Relaxed surfaces of Ti8GeSi7 (P-1)

Miller indices refer to the conventional cell with roughly a = 8.3 Å, b = 8.3 Å, c = 8.9 Å, alpha = 110.1°, beta = 110.0°, gamma = 105.4°. A slab's termination, or an adsorbate's site, needn't be the most stable one. Unless it was free, the lattice is the bulk crystal's, which may come from another functional.

A (111) slab (8 Ge, 56 Si and 64 Ti atoms), relaxed in r2SCAN:
128
Lattice="13.0682 0 0 6.5261 12.3787 0 0 0 25.7905" pbc="T T F"
Ti 2.06 1.233 7.713
Ti 8.587 1.211 7.71
Ti 7.715 4.346 7.718
Ti 14.238 4.296 7.702
Ti 8.604 7.436 7.72
Ti 15.105 7.482 7.683
Ti 7.74 10.515 7.72
Ti 14.256 10.518 7.718
Ge 10.169 3.154 7.967
Si 6.2 0.075 8.052
Si 12.753 0.067 8.061
Si 3.596 3.134 8.05
Si 6.226 6.283 8.067
Si 12.751 6.268 8.054
Si 10.132 9.36 8.069
Si 16.657 9.366 8.06
Ge 3.209 5.452 8.572
Si 9.742 11.615 8.636
Si 6.612 2.322 8.674
Si 13.154 2.309 8.696
Si 9.705 5.431 8.693
Si 6.611 8.52 8.682
Si 13.127 8.515 8.677
Si 16.245 11.606 8.684
Ti 10.955 1.221 9.631
Ti 4.402 1.252 9.637
Ti 5.408 4.339 9.636
Ti 11.945 4.343 9.631
Ti 4.407 7.448 9.639
Ti 10.933 7.429 9.647
Ti 11.951 10.526 9.63
Ti 18.465 10.531 9.637
Ti 1.169 0.244 10.289
Ti 7.683 0.223 10.27
Ti 2.088 3.336 10.279
Ti 8.605 3.368 10.253
Ti 7.699 6.432 10.3
Ti 14.227 6.429 10.29
Ti 8.61 9.505 10.282
Ti 15.156 9.524 10.281
Si 6.271 2.229 11.099
Si 12.803 2.225 11.108
Si 3.53 5.32 11.106
Si 10.065 5.313 11.103
Si 6.261 8.419 11.1
Si 12.814 8.41 11.098
Ge 10.072 11.476 11.132
Si 16.599 11.486 11.102
Si 2.96 1.398 11.742
Ge 9.475 1.403 11.718
Si 6.837 4.453 11.744
Si 13.365 4.454 11.74
Si 9.498 7.551 11.747
Si 16.024 7.556 11.716
Si 6.825 10.645 11.744
Si 13.369 10.645 11.746
Ti 5.407 0.277 12.525
Ti 11.922 0.256 12.513
Ti 4.424 3.359 12.513
Ti 10.971 3.37 12.526
Ti 5.401 6.44 12.488
Ti 11.917 6.446 12.507
Ti 10.995 9.5 12.515
Ti 17.486 9.549 12.508
Ti 7.667 2.373 13.303
Ti 14.219 2.366 13.284
Ti 15.165 5.443 13.264
Ti 8.644 5.454 13.278
Ti 7.661 8.536 13.266
Ti 14.214 8.557 13.278
Ti 15.177 11.642 13.282
Ti 8.6 11.692 13.276
Si 3.57 1.262 14.044
Si 6.231 4.36 14.047
Si 12.771 4.359 14.05
Si 10.108 7.415 14.048
Si 6.225 10.547 14.044
Si 12.77 10.546 14.047
Si 10.112 1.257 14.074
Ge 16.661 7.41 14.072
Si 0.254 0.403 14.692
Si 6.807 0.394 14.69
Si 3.003 3.5 14.687
Si 9.538 3.492 14.685
Si 6.797 6.584 14.692
Si 13.333 6.588 14.683
Ge 9.522 9.716 14.658
Si 16.064 9.706 14.689
Ti 5.369 2.381 15.491
Ti 11.91 2.384 15.501
Ti 4.464 5.445 15.538
Ti 10.98 5.477 15.511
Ti 5.385 8.59 15.52
Ti 11.899 8.569 15.502
Ti 10.985 11.687 15.508
Ti 17.506 11.668 15.509
Ti 2.135 1.384 16.143
Ti 8.661 1.364 16.152
Ti 7.66 4.474 16.155
Ti 14.191 4.47 16.159
Ti 8.666 7.561 16.154
Ti 15.181 7.592 16.16
Ti 7.643 10.665 16.16
Ti 14.197 10.661 16.154
Si 6.457 0.293 17.108
Si 13.009 0.298 17.114
Si 3.363 3.382 17.098
Si 6.456 6.491 17.117
Si 12.982 6.504 17.095
Si 16.417 9.585 17.106
Ge 9.859 3.361 17.219
Si 9.853 9.577 17.155
Si 6.842 2.53 17.723
Si 13.385 2.545 17.736
Si 9.472 5.679 17.74
Si 6.868 8.738 17.738
Si 13.383 8.746 17.73
Si 9.462 11.832 17.722
Si 16.005 11.825 17.731
Ge 15.967 5.659 17.823
Ti 11.032 1.331 18.108
Ti 4.464 1.377 18.071
Ti 5.353 4.467 18.072
Ti 11.899 4.517 18.089
Ti 4.481 7.602 18.081
Ti 11.008 7.58 18.078
Ti 11.854 10.676 18.07
Ti 18.406 10.674 18.073

A (10-1) slab (4 Ge, 28 Si and 32 Ti atoms), relaxed in r2SCAN with the first 24 atoms held:
64
Lattice="8.2328 0 0 3.0426 8.2957 0 0 0 28.3063" pbc="T T F"
Ti 2.538 3.29 11.719
Si 9.353 5.441 11.908
Si 7.997 3.469 12.058
Ti 6.608 5.627 12.242
Si 4.36 1.694 12.642
Ti 8.894 7.885 12.597
Si 4.781 4.01 13.083
Ti 3.283 6.115 13.112
Ti 2.539 0.057 13.479
Ge 1.165 2.255 13.67
Si 7.997 0.244 13.822
Ti 6.604 2.428 13.983
Ti 8.847 4.708 14.324
Si 7.394 6.796 14.391
Si 4.783 0.809 14.825
Ti 3.33 2.897 14.893
Ti 5.573 5.177 15.234
Si 4.179 7.361 15.395
Ge 2.779 5.35 15.547
Ti 9.638 7.548 15.738
Ti 0.661 1.49 16.104
Si 7.396 3.595 16.133
Si 7.817 5.911 16.574
Ti 6.326 8.016 16.619
Si 1.413 2.999 7.429
Ti 2.794 0.858 7.585
Si 10.084 5.293 7.791
Ti 8.424 7.218 8.054
Ge 5.104 1.554 8.19
Si 6.296 3.667 8.325
Ti 7.762 1.491 8.442
Ti 3.598 3.669 8.819
Si 4.31 8.04 9.126
Ti 5.897 5.995 9.179
Si 1.757 2.101 9.636
Ti 8.46 4.19 9.614
Ti 2.492 6.475 9.993
Si 6.257 0.331 10.148
Ti 3.581 0.521 10.445
Si 8.004 6.636 10.389
Ti 5.849 2.774 10.835
Si 4.372 4.898 10.888
Si 4.784 7.224 11.334
Ti 8.431 1.011 11.37
Ti 5.562 1.955 16.996
Si 4.197 4.146 17.137
Si 2.853 2.165 17.318
Ti 9.657 4.342 17.528
Si 7.388 0.385 17.885
Ti 3.699 6.597 17.861
Si 7.842 2.71 18.252
Ti 6.318 4.813 18.368
Ti 8.587 7.092 18.712
Si 5.891 7.292 19.044
Si 4.09 1.005 19.091
Ti 1.383 1.122 19.126
Ti 3.704 3.511 19.516
Si 2.172 5.506 19.75
Ti 6.348 1.739 19.951
Si 10.76 7.837 20.155
Ti 8.451 3.952 20.285
Ti 4.435 6.175 20.706
Ge 7.068 6.124 20.842
Si 5.819 4.004 20.855

A (11-3) slab (8 Ge, 56 Si and 64 Ti atoms), relaxed in r2SCAN:
128
Lattice="13.0682 0 0 -6.5284 12.3768 0 0 0 25.8398" pbc="T T F"
Ti 2.02 1.947 7.701
Ti 8.622 1.965 7.747
Ti 1.177 5.105 7.723
Ti 7.748 5.082 7.741
Ti 2.07 8.181 7.731
Ti 8.594 8.161 7.743
Ti -5.364 11.242 7.746
Ti 1.216 11.266 7.746
Ge 3.632 0.052 7.986
Si 10.14 0.034 8.094
Si -0.323 3.139 8.08
Si 6.253 3.131 8.092
Si -2.932 6.24 8.085
Si 3.602 6.278 8.077
Si -0.31 9.337 8.081
Si 6.19 9.316 8.08
Ge 3.218 3.954 8.592
Si 9.756 3.98 8.649
Si 0.058 0.884 8.7
Si 6.636 0.892 8.719
Si 0.092 7.098 8.706
Si 6.601 7.075 8.698
Si -3.367 10.162 8.72
Si 3.195 10.173 8.718
Ti -1.101 5.076 9.643
Ti -2.111 8.169 9.647
Ti 4.422 1.97 9.669
Ti 10.934 1.967 9.664
Ti 5.412 5.059 9.663
Ti 4.404 8.161 9.673
Ti -1.12 11.249 9.651
Ti 5.409 11.249 9.674
Ti 1.166 2.969 10.308
Ti 7.71 2.974 10.316
Ti 2.096 6.068 10.304
Ti 8.589 6.054 10.269
Ti 1.176 9.17 10.32
Ti 7.68 9.174 10.302
Ti -4.436 12.265 10.298
Ti 2.105 12.252 10.319
Si -0.254 0.992 11.122
Si 6.271 0.993 11.127
Si 3.531 4.079 11.129
Si -0.25 7.178 11.128
Si 6.267 7.17 11.126
Si -2.99 10.303 11.123
Si 3.539 10.27 11.137
Ge 10.085 4.125 11.152
Ge -3.587 8.002 11.745
Si 2.961 8.025 11.745
Si 9.497 1.828 11.773
Si 2.97 1.852 11.761
Si 0.314 4.945 11.769
Si 6.831 4.943 11.774
Si 0.292 11.143 11.764
Si 6.858 11.143 11.765
Ti -1.123 2.94 12.546
Ti 5.38 2.953 12.537
Ti 4.422 6.034 12.531
Ti -1.141 9.149 12.534
Ti 5.416 9.153 12.513
Ti -2.108 12.248 12.537
Ti 4.451 12.241 12.517
Ti -2.06 6.068 12.576
Ti 1.162 0.853 13.303
Ti 7.665 0.866 13.294
Ti 2.121 3.936 13.303
Ti 8.631 3.942 13.323
Ti 1.155 7.034 13.306
Ti 7.666 7.03 13.327
Ti -4.409 10.149 13.309
Ti 2.074 10.115 13.263
Si 3.572 1.955 14.079
Si 10.113 1.979 14.067
Si -0.278 5.04 14.076
Si 6.224 5.04 14.075
Si -2.948 8.158 14.095
Ge 3.601 8.181 14.095
Si -0.301 11.239 14.071
Si 6.251 11.24 14.066
Si 0.271 2.814 14.713
Si 6.796 2.815 14.718
Si 3.004 5.88 14.717
Si 9.543 5.914 14.702
Si 0.264 9.005 14.712
Si 6.814 9.013 14.713
Si -3.518 12.104 14.711
Ge 2.997 12.058 14.688
Ti 5.377 0.837 15.532
Ti 11.901 0.832 15.524
Ti 4.449 3.919 15.542
Ti 10.977 3.932 15.52
Ti -1.162 7.014 15.52
Ti 5.402 7.01 15.537
Ti -2.082 10.115 15.535
Ti 4.492 10.13 15.571
Ti 2.121 1.837 16.171
Ti 8.676 1.839 16.176
Ti 1.134 4.934 16.188
Ti 7.672 4.935 16.166
Ti 2.125 8.015 16.192
Ti 8.677 8.023 16.167
Ti -5.398 11.124 16.176
Ti 1.115 11.107 16.197
Si -0.094 2.915 17.12
Si 6.484 2.922 17.14
Si 3.381 6.021 17.12
Si 9.886 6.01 17.121
Si -0.079 9.085 17.133
Si 6.481 9.108 17.141
Ge -3.205 12.229 17.248
Si 3.326 12.204 17.191
Si 0.289 0.676 17.747
Si 9.47 3.772 17.746
Si 6.865 0.668 17.76
Si 0.324 6.847 17.759
Si 6.892 6.867 17.76
Si -3.588 9.906 17.763
Si 2.946 9.944 17.755
Ge 2.91 3.755 17.853
Ti 10.988 1.842 18.093
Ti 4.522 1.86 18.139
Ti -1.202 4.917 18.094
Ti 5.377 4.941 18.094
Ti -2.057 8.002 18.109
Ti 4.488 8.023 18.096
Ti -1.163 11.078 18.117
Ti 5.334 11.101 18.099

A (100) slab (4 Ge, 28 Si and 32 Ti atoms), relaxed in r2SCAN with the first 24 atoms held:
64
Lattice="8.2328 0 0 -3.0459 8.296 0 0 0 28.3133" pbc="T T F"
Ti 5.801 5.223 11.718
Si 4.35 3.099 11.762
Si 4.771 0.787 12.202
Ti 0.238 7.003 12.244
Ti 2.527 4.712 12.605
Si 1.134 2.53 12.772
Ge -0.267 4.542 12.919
Ti 6.593 2.342 13.106
Ti 0.661 0.099 13.453
Si 4.348 6.297 13.509
Si 4.772 3.982 13.947
Ti 3.273 1.887 13.99
Ti 2.535 7.907 14.324
Si 1.134 5.759 14.528
Si -0.239 7.72 14.667
Ti -1.64 5.572 14.871
Si 7.402 1.201 15.247
Ti 0.667 3.296 15.205
Ti 3.28 5.085 15.741
Si 4.78 7.182 15.685
Ti 5.58 2.841 16.088
Ge 4.207 0.641 16.275
Si 2.807 2.654 16.423
Ti 1.414 0.472 16.59
Si 6.351 1.195 7.475
Si 5.13 3.222 7.59
Ti -0.485 3.333 7.587
Ti 3.725 1.129 8.039
Si 1.404 5.024 8.174
Ti 2.768 7.224 8.378
Si 1.782 2.688 8.565
Ti 0.231 0.704 8.827
Si 5.014 6.516 9.243
Ti -0.474 6.664 9.187
Ge 6.323 4.483 9.283
Ti 3.582 4.272 9.605
Ti 5.865 1.978 9.979
Si 1.286 8.206 10.088
Si 1.739 5.876 10.448
Ti 0.304 3.751 10.469
Ti 2.5 1.543 10.832
Si -1.957 7.651 11.015
Si -0.234 1.341 11.223
Ti 3.567 7.445 11.341
Si -0.836 4.409 17.001
Ti 0.687 6.476 16.96
Si -0.417 2.088 17.443
Ti 3.327 8.249 17.513
Si 4.166 3.826 17.945
Ti 5.544 6.009 17.887
Si 2.869 5.825 18.185
Ti 1.449 3.672 18.355
Ti 3.697 1.392 18.739
Si -0.845 7.577 18.698
Ti 6.27 3.187 19.147
Si -0.385 5.226 19.228
Ti 0.356 0.828 19.505
Ti 1.38 6.95 19.918
Si 4.031 7.025 19.971
Ge 5.885 0.856 20.105
Ti 3.748 4.449 20.277
Si 2.1 2.475 20.548
Ti -1.966 6.352 20.735
Si 2.518 0.176 20.914

A (10-2) slab (6 Ge, 42 Si and 48 Ti atoms), relaxed in r2SCAN:
96
Lattice="8.2328 0 0 0.8982 13.9642 0 0 0 28.4224" pbc="T T F"
Si 6.68 1.115 7.434
Si 3.141 2.06 7.924
Ti 0.634 2.231 8.36
Si 4.499 9.782 8.456
Ti 8.923 13.19 8.524
Ti 5.391 2.935 8.789
Si 2.096 0.21 8.902
Si 1.101 10.741 8.877
Ti 4.766 0.155 8.971
Ti 6.653 10.962 9.311
Si 1.377 4.509 9.439
Ti 5.792 7.858 9.56
Ge 6.27 5.332 9.716
Ti 3.305 11.752 9.743
Si 7.002 1.314 9.756
Ge 8.122 8.869 9.78
Ti 2.596 8.808 9.989
Ti 3.539 5.684 10.373
Ti 2.792 2.53 10.471
Si 7.4 13.048 10.483
Ti 8.459 6.49 10.784
Si 4.819 9.986 10.765
Ti 7.703 3.43 10.95
Si 3.261 0.059 11.051
Ti 0.569 0.365 11.242
Si 4.955 3.746 11.154
Si 4.308 7.768 11.532
Ti 8.897 11.202 11.462
Ti 5.435 1.263 11.754
Si 1.704 4.676 11.765
Ti 5.588 12.076 11.969
Si 1.088 8.733 12.06
Si 2.82 12.383 12.168
Ti 6.627 9.034 12.277
Si 1.284 2.48 12.543
Ti 5.85 5.93 12.466
Ti 3.253 9.915 12.814
Si 7.844 13.379 12.793
Ti 2.488 6.784 13.02
Si 6.309 3.486 13.107
Si 8.012 7.111 13.224
Ti 3.54 3.795 13.325
Ti 2.761 0.638 13.529
Si 7.415 11.15 13.556
Si 4.781 8.094 13.838
Ti 8.45 4.657 13.862
Ti 7.695 1.517 14.076
Ge 4.206 12.147 14.167
Ge 4.925 1.817 14.255
Ti 1.436 12.447 14.346
Si 4.35 5.871 14.584
Ti 0.681 9.307 14.56
Si 1.716 2.814 14.866
Ti 6.37 13.326 14.893
Ti 5.592 10.169 15.098
Si 1.119 6.853 15.198
Si 2.822 10.478 15.315
Ti 6.643 7.18 15.402
Si 1.287 0.586 15.629
Ti 5.878 4.05 15.608
Si 7.847 11.485 15.879
Ti 3.281 8.034 15.957
Ti 2.504 4.93 16.145
Si 6.311 1.582 16.254
Si 8.043 5.232 16.362
Ti 3.543 1.888 16.453
Si 7.427 9.288 16.658
Ti 3.696 12.701 16.668
Si 4.823 6.197 16.89
Ti 0.234 2.762 16.96
Ti 8.562 13.599 17.18
Si 4.176 10.219 17.268
Si 5.871 13.905 17.372
Ti 1.428 10.534 17.473
Ti 0.672 7.474 17.638
Si 4.312 3.978 17.657
Si 1.731 0.916 17.94
Ti 5.592 8.28 18.049
Ti 6.339 11.434 17.951
Ti 6.535 5.156 18.433
Ge 1.009 5.095 18.643
Ti 5.826 2.212 18.68
Ge 2.861 8.632 18.706
Si 2.129 12.65 18.666
Ti 3.339 6.106 18.862
Si 7.754 9.455 18.983
Ti 2.478 3.002 19.111
Si 8.03 3.223 19.546
Ti 4.365 13.809 19.451
Si 7.035 13.755 19.52
Ti 3.74 11.029 19.633
Ti 0.208 0.774 19.898
Si 4.632 4.183 19.966
Ti 8.497 11.733 20.062
Si 5.99 11.904 20.498
Si 2.451 12.849 20.988
